Relaxed structures: Lu3Tc on amorphous ZrO2

The learned potential PET-MAD made the oxide and the electrode by melting and quenching. DFT then relaxed the atoms toward forces of 0.1 eV/Å.

A periodic stack of oxide and electrode (Lu35O84Tc12Zr42), relaxed in r2SCAN:
173
Lattice="10.5 0 0 0 10.5 0 0 0 24.9614" pbc="T T T"
Zr 6.434 8.095 0.109
Zr 4.016 10.251 0.099
Zr 7.655 1.493 0.359
O 6.647 10.202 0.737
Zr 3.574 3.243 0.76
O 4.63 8.535 1.038
O 2.197 10.001 1.048
O 1.744 2.416 1.127
O 7.331 3.534 1.243
O 10.224 4.644 1.237
O 5.888 6.333 1.245
Zr 9.665 6.601 1.168
O 9.689 2.185 1.344
O 8.067 8.084 1.389
O 4.463 1.37 1.526
O 2.163 7.09 1.659
O 10.392 10.163 1.872
O 3.759 4.613 2.201
Zr 4.084 6.84 2.221
Zr 8.248 9.891 2.254
O 7.49 1.376 2.638
Zr 0.794 1.5 2.618
Zr 8.772 3.659 2.638
Zr 1.509 8.714 2.618
O 8.482 5.732 2.737
O 10.319 7.583 2.872
Zr 5.475 0.998 3.271
O 3.44 8.627 3.291
O 6.469 9.635 3.494
O 2.502 2.52 3.741
O 10.252 2.666 3.891
O 5.46 2.881 4.008
O 4.401 6.283 4.133
O 1.246 0.044 4.161
Zr 9.056 6.902 4.342
O 8.948 9.252 4.3
Zr 3.867 4.284 4.354
O 4.113 0.309 4.717
O 8.134 3.916 4.655
O 10.361 5.553 4.989
O 1.526 8.023 5.042
Zr 3.457 8.834 5.265
Zr 2.329 1.508 5.435
Zr 7.144 9.478 5.385
O 2.379 4.776 5.604
O 6.59 0.953 5.666
O 7.484 7.33 5.68
Zr 6.675 3.014 5.757
Zr 10.021 3.673 5.786
Zr 0.026 9.398 5.751
O 5.341 4.643 5.981
O 5.348 8.912 6.229
O 3.926 2.442 6.297
Zr 1.37 6.348 6.357
Zr 5.63 6.661 6.54
O 0.978 2.501 6.637
O 3.449 7.183 6.644
O 2.589 10.188 6.675
O 8.529 2.798 6.909
O 8.613 9.649 6.867
Lu 4.792 0.596 7.103
O 10.282 4.878 7.541
Lu 8.661 7.656 7.826
Lu 4.425 3.897 7.936
Lu 8.575 0.945 8.143
Lu 1.476 10.418 8.559
Lu 1.104 3.482 8.749
Lu 8.239 4.185 8.684
Lu 3.545 7.531 8.775
Tc 6.165 6.36 9.125
Tc 6.032 1.917 9.269
Tc 3.723 1.415 9.837
Lu 0.541 6.82 9.992
Lu 6.126 9.507 9.962
Tc 2.981 5.428 10.299
Tc 9.787 2.125 10.587
Tc 8.029 7.441 10.594
Tc 1.57 1.54 10.954
Lu 5.389 4.081 10.982
Lu 9.758 9.814 11.198
Lu 2.71 9.442 11.431
Lu 7.318 1.286 11.686
Lu 5.043 7.107 11.799
Lu 8.525 4.811 11.85
Lu 1.506 4.054 12.245
Tc 2.301 6.786 12.276
Lu 4.18 1.611 12.501
Tc 7.338 8.775 12.56
Lu 10.109 7.315 13.344
Lu 9.848 2.278 13.589
Lu 3.909 5.016 14.05
Lu 4.939 9.508 14.235
Lu 1.695 0.145 14.253
Lu 6.589 3.193 14.335
Lu 6.876 6.543 14.279
Tc 8.925 4.82 14.528
Tc 2.892 2.637 14.591
Lu 8.245 10.152 14.945
Lu 2.36 7.589 15.431
Lu 0.916 4.651 15.484
Lu 9.018 7.067 16.487
Lu 8.745 2.822 16.725
Lu 5.168 1.433 16.786
Tc 3.176 9.829 16.912
Lu 2.016 2.122 17.058
O 1.697 6.123 17.179
Lu 5.9 8.409 17.178
Lu 0.446 9.844 17.175
O 0.186 3.547 17.351
Lu 5.644 4.945 17.364
O 9.44 6.208 18.354
O 4.68 3.114 18.467
O 4.272 8.853 18.536
Zr 2.825 7.318 18.659
O 7.497 8.41 18.674
Zr 7.95 10.436 18.668
O 8.49 2.078 18.806
Zr 0.552 5.073 18.756
O 4.225 5.753 18.808
O 5.966 0.797 18.902
O 1.904 3.07 19.084
O 10.043 10.395 19.184
O 6.976 4.91 19.271
Zr -0.001 2.1 19.518
Zr 6.547 2.834 19.515
Zr 3.845 0.087 19.638
Zr 8.037 6.713 19.737
Zr 3.497 4.099 19.889
O 1.991 5.611 20.098
O 9.919 4.068 20.168
O 2.379 8.354 20.443
Zr 0.537 9.193 20.488
O 1.914 0.486 20.672
O 9.647 7.698 20.783
O 6.386 7.455 20.946
O 7.862 10.2 20.915
O 5.195 3.955 21.102
O 4.521 9.349 21.147
O 4.375 1.513 21.235
O 7.432 2.435 21.33
O 10.075 1.869 21.469
O 2.485 3.442 21.735
O 8.255 5.849 21.694
Zr 5.94 5.747 21.929
Zr 6.384 9.295 21.944
Zr 8.898 3.846 22.007
O 3.831 6.218 22.196
Zr 3.244 8.208 22.327
Zr 2.497 1.481 22.354
Zr 8.826 0.678 22.533
O 10.305 9.562 22.488
Zr 1.978 5.226 22.644
O 1.375 7.176 22.647
Zr 5.671 2.468 22.772
Zr 9.458 7.382 22.891
O 6.968 4.213 22.977
O 0.013 4.663 23.051
O 6.799 0.772 23.199
O 7.801 8.504 23.257
O 2.511 9.79 23.448
O 5.044 9.062 23.586
O 8.944 2.626 23.746
O 5.958 6.559 23.701
O 1.005 1.462 23.776
O 3.964 1.566 23.874
O 4.98 3.873 24.412
O 2.21 4.262 24.417
O 9.168 0.165 24.516
O 8.466 6.115 24.515
Zr 0.549 9.971 24.565
O 10.416 7.976 24.728
Zr 0.272 3.233 24.765
Zr 6.697 4.945 24.932

A periodic stack of oxide and electrode (Lu35O84Tc12Zr42), relaxed in r2SCAN:
173
Lattice="10.5 0 0 0 10.5 0 0 0 24.9472" pbc="T T T"
O 9.154 4.215 0.002
Zr 6.535 6.497 0.026
Zr 3.594 8.651 0.025
O 4.138 3.206 0.057
Zr 7.991 2.504 0.176
O 0.744 1.156 0.473
O 8.586 0.638 0.823
O 6.121 1.83 0.836
Zr 2.262 2.507 0.761
O 4.67 6.593 0.796
O 6.843 8.475 0.758
O 6.586 4.446 0.861
O 2.315 7.502 1.271
O 8.018 6.441 1.547
O 9.57 8.957 1.541
O 0.327 5.955 1.741
O 2.72 4.385 1.822
Zr 5.097 3.657 1.889
Zr 5.348 0.252 2.02
O 3.624 1.505 1.979
O 4.17 9.044 2.033
Zr 9.128 4.865 2.108
Zr 10.107 0.725 2.206
O 8.773 2.774 2.164
Zr 0.622 7.902 2.473
O 1.191 2.268 2.714
Zr 4.083 7.088 2.711
Zr 7.833 8.127 2.793
O 1.148 9.935 2.879
O 7.032 10.077 3.015
O 4.849 5.234 3.305
O 5.901 2.387 3.363
O 5.834 7.643 3.607
Zr 1.857 4.032 3.653
O 7.654 4.612 3.729
Zr 2.55 0.789 3.753
O 2.254 7.207 3.832
O 10.38 4.408 3.916
O 9.659 7.689 3.874
O 4.606 0.159 4.037
O 9.268 1.054 4.025
Zr 7.832 2.596 4.104
O 3.225 2.731 4.376
Zr 6.287 5.916 4.876
Zr 6.474 9.703 4.984
O 1.094 0.778 5.342
Zr 4.831 1.81 5.455
O 6.895 1.29 5.576
O 1.947 4.872 5.635
Zr 8.646 7.683 5.719
Zr 2.092 6.987 5.827
O 5.691 3.938 5.932
O 8.904 2.938 6.002
Lu 10.162 4.789 6.013
O 4.176 6.466 5.966
Zr 9.71 0.95 6.195
O 6.562 7.804 6.152
O 8.35 9.788 6.187
O 8.122 5.67 6.259
O 0.164 6.909 6.271
O 5.191 10.218 6.702
Zr 2.264 0.388 6.925
O 2.56 8.707 6.935
Lu 3.857 4.527 7.031
O 3.504 2.204 7.077
Lu 4.763 8.127 7.324
Lu 7.302 3.918 7.43
Lu 6.966 0.347 7.856
Tc 0.298 0.462 8.829
Lu 1.692 8.325 9.039
Lu 3.641 2.109 9.199
Lu 0.345 3.342 9.384
Lu 7.408 7.551 9.617
Tc 6.205 2.491 9.692
Tc 5.414 4.887 9.654
Tc 4.516 7.212 9.965
Lu 8.662 1.276 10.537
Tc 9.942 9.271 10.492
Lu 2.827 5.198 10.643
Lu 5.4 9.907 10.692
Lu 7.731 4.301 11.136
Lu 1.443 1.109 11.41
Lu 10.076 6.691 11.667
Lu 4.828 2.481 12.074
Tc 7.964 9.244 12.083
Tc 10.079 3.555 12.155
Lu 2.754 8.29 12.229
Lu 5.839 6.726 12.386
Lu 10.294 9.786 13.439
Lu 7.729 1.774 13.565
Lu 1.887 4.216 13.68
Tc 0.056 2.059 13.932
Tc 8.269 7.794 13.924
Lu 5.331 9.56 14.138
Lu 8.936 5.001 14.25
Tc 3.702 6.687 14.402
Lu 2.721 1.031 14.54
Lu 5.125 4.318 14.504
Lu 0.691 7.048 14.875
Tc 2.686 8.684 15.16
Tc 5.612 1.538 15.65
Lu 6.236 6.929 15.994
Lu 7.864 10.04 16.049
Lu 7.304 3.555 16.393
Lu 0.663 9.94 16.636
Lu 10.448 2.647 16.834
Lu 3.63 3.168 17.088
Lu 3.878 10.233 17.448
Lu 3.188 6.853 17.527
O 8.528 2.428 17.882
Lu 9.708 6.827 18.023
O 5.533 6.754 18.102
O 7.711 10.117 18.213
Zr 6.567 1.505 18.256
O 0.03 8.779 18.264
O 3.225 4.855 18.463
O 4.835 2.76 18.837
O 3.729 8.481 18.837
Zr 5.493 4.907 18.945
O 1.425 6.771 18.883
O 0.36 3.165 19.019
Zr 6.131 8.608 19.05
O 5.333 0.062 19.179
O 8.077 7.735 19.256
O 2.757 0.357 19.461
Zr 8.601 3.783 19.505
Zr 1.405 4.849 19.641
O 9.781 5.431 19.59
Zr 9.229 9.701 19.641
Zr 1.809 8.892 19.766
Zr 1.022 1.398 20.148
O 7.153 5.177 20.3
Zr 4.356 1.525 20.445
O 9.469 1.057 20.525
O 2.671 2.78 20.489
O 6.623 2.192 20.578
O 4.641 5.086 20.899
O 5.853 7.76 20.994
O 7.529 9.871 21.011
O 10.016 8.136 21.052
Zr 8.259 7.028 21.335
O 2.546 7.683 21.367
O 8.604 3.373 21.553
O 1.188 4.811 21.615
O 1.302 10.202 21.563
Zr 8.009 1.348 21.928
Zr 6.309 4.12 21.926
O 4.847 0.323 22.095
O 0.787 2.365 22.13
O 4.584 2.865 22.187
Zr 4.12 6.645 22.224
Zr 6.115 9.274 22.419
Zr 2.605 3.47 22.513
O 8.917 5.641 22.458
Zr 1.056 8.162 22.785
Zr 10.025 4.067 23.03
O 6.056 5.648 23.149
O 7.668 7.952 23.218
O 3.26 5.224 23.345
Zr 0.821 0.695 23.391
O 6.8 2.693 23.366
O 7.197 0.156 23.544
O 9.321 1.936 23.542
O 4.927 8.03 23.515
O 10.027 9.55 23.518
O 2.738 1.651 23.713
Zr 4.981 1.63 23.932
O 0.507 6.56 23.866
O 2.03 9.476 24.042
O 1.317 3.852 24.306
Zr 8.423 9.379 24.716
Zr 1.985 5.86 24.941
O 4.716 10.391 24.9

A periodic stack of oxide and electrode (Lu35O84Tc12Zr42), relaxed in r2SCAN:
173
Lattice="10.5 0 0 0 10.5 0 0 0 25.0845" pbc="T T T"
O 4.902 2.527 0.114
Zr 7.482 5.727 0.397
Zr 9.33 8.98 0.353
Zr 4.054 7.383 0.51
O 2.975 0.38 0.64
Zr 10.322 4.006 0.557
O 5.29 9.061 0.561
O 8.964 2.331 0.726
O 1.548 2.661 0.84
Zr 6.838 2.345 1.11
O 2.264 8.164 1.124
O 5.641 6.314 1.244
O 7.839 7.721 1.183
O 0.384 10.412 1.153
O 1.316 5.077 1.356
O 5.684 0.829 1.777
O 6.776 4.259 1.844
O 10.285 7.827 1.848
O 8.338 10.18 1.826
O 9.009 5.303 1.883
O 3.722 3.969 1.963
Zr 6.454 9.512 2.244
Zr 2.199 9.884 2.229
Zr 9.772 1.195 2.456
Zr 1.378 6.649 2.52
O 3.574 6.748 2.645
O 10.3 3.212 2.839
Zr 5.075 5.145 2.875
Zr 2.074 3.205 2.967
O 7.853 2.052 3.068
Zr 8.685 7.203 3.079
O 1.38 1.083 3.335
O 3.987 9.72 3.282
Zr 8.308 4.001 3.478
O 6.508 7.941 3.558
O 1.741 8.452 3.858
O 1.992 4.885 4.048
O 6.081 3.835 4.144
O 10.472 6.414 4.056
O 3.609 2.43 4.2
O 6.486 10.482 4.263
O 9.551 0.598 4.372
O 7.884 5.79 4.351
Zr 3.702 7.649 4.552
Zr 4.445 0.708 4.734
O 4.664 5.868 4.834
O 8.878 8.41 4.779
Zr 7.883 1.386 5.354
Zr 0.761 0.978 5.534
O 8.521 3.401 5.494
Zr 0.318 7.933 5.461
Zr 6.888 8.736 5.469
O 4.704 8.957 5.75
Zr 5.088 3.918 5.895
O 5.693 1.815 6.037
Zr 1.371 5.12 6.045
O 2.885 0.591 6.122
O 1.051 2.941 6.091
O 2.361 7.254 6.098
Zr 8.299 5.573 6.388
O 0.575 9.665 6.532
O 7.575 10.233 6.732
O 3.251 4.381 6.838
O 7.225 7.309 6.843
O 10.145 6.624 6.887
O 6.46 4.693 7.087
Lu 2.965 9.235 7.337
Lu 9.713 3.041 7.477
Lu 2.52 2.338 7.856
Lu 9.511 10.368 8.003
Lu 5.982 0.832 8.079
Lu 3.675 5.389 8.778
Lu 6.706 8.011 8.806
Lu 6.829 4.429 9.241
Lu 10.18 6.114 9.19
Tc 0.141 1.849 9.711
Tc 4.336 9.741 9.655
Lu 1.918 0.106 10.42
Lu 8.05 1.52 10.542
Tc 5.45 6.611 10.721
Lu 4.557 2.073 10.794
Lu 1.573 3.878 10.938
Lu 2.899 7.665 11.14
Lu 9.535 8.77 11.18
Tc 7.619 6.806 11.463
Lu 6.276 9.536 11.459
Lu 8.832 4.346 12.118
Tc 0.634 6.438 12.107
Lu 10.466 1.461 12.588
Lu 4.255 4.873 12.611
Tc 3.05 2.41 13.257
Lu 3.741 10.351 13.43
Tc 2.212 6.779 13.94
Lu 5.599 7.528 13.871
Lu 6.131 2.452 13.999
Lu 9.178 6.776 14.068
Lu 0.792 9.115 14.081
Lu 7.978 10.095 14.072
Lu 1.174 4.219 14.36
Tc 6.951 5.108 14.617
Tc 1.471 1.338 14.87
Tc 8.883 3.849 15.04
Tc 9.566 1.511 15.321
Tc 3.28 8.011 15.733
Lu 4.304 5.345 15.939
Lu 5.25 9.983 16.368
Lu 3.452 2.325 16.56
Lu 1 6.461 16.841
Lu 7.43 6.907 16.95
Lu 1.719 10.095 16.971
Lu 7.328 3.347 17.185
Lu 8.933 9.835 17.21
Lu 0.079 2.919 17.384
O 7.879 5.269 18.347
O 4.319 5.464 18.291
Zr 3.894 7.68 18.332
O 4.913 9.58 18.428
O 0.214 9.603 18.509
O 0.567 4.618 18.702
O 3.339 2.635 18.771
O 6.112 7.293 18.753
O 2.093 6.715 18.888
Zr 2.622 4.529 19.02
O 8.182 0.166 19.164
O 9.05 2.768 19.212
O 6.261 3.327 19.173
Zr 3.805 0.668 19.372
Zr 6.101 5.366 19.527
Zr 6.581 9.25 19.616
Zr 10.209 0.736 19.843
Zr 9.38 5.202 19.812
Zr 0.818 8.056 19.847
O 2.688 9.274 19.795
O 5.755 0.695 20.159
Zr 7.359 1.934 20.216
O 1.164 1.835 20.658
O 7.577 5.216 20.973
O 9.969 6.915 20.967
O 5.05 8.527 21.045
O 2.584 4.474 21.051
O 0.197 9.606 21.07
O 5.066 5.691 21.284
O 7.598 8.697 21.357
O 10.209 4.461 21.625
O 8.829 0.927 21.657
O 1.998 7.293 21.835
Zr 3.219 9.131 21.938
O 7.156 2.755 22.074
Zr 1.293 3.224 22.071
Zr 9.205 9.398 22.4
Zr 6.41 4.594 22.632
Zr 3.418 5.836 22.573
Zr 0.118 6.199 22.819
Zr 6.142 8.359 22.853
O 4.935 10.092 23.077
O 4.52 4.159 23.194
O 2.04 10.149 23.214
O 1.621 4.941 23.419
O 4.137 7.683 23.401
Zr 8.459 1.962 23.527
O 2.531 2.311 23.508
O 6.677 6.412 23.643
O 10.449 2.683 23.734
O 10.17 8.044 23.681
O 7.746 9.042 23.915
O 9.719 0.186 24.011
O 7.366 3.854 24.398
O 9.518 5.467 24.412
Zr 1.245 0.935 24.462
O 6.948 1.102 24.518
Zr 4.844 0.495 24.838
O 3.465 5.711 24.768
Zr 3.302 3.68 24.923
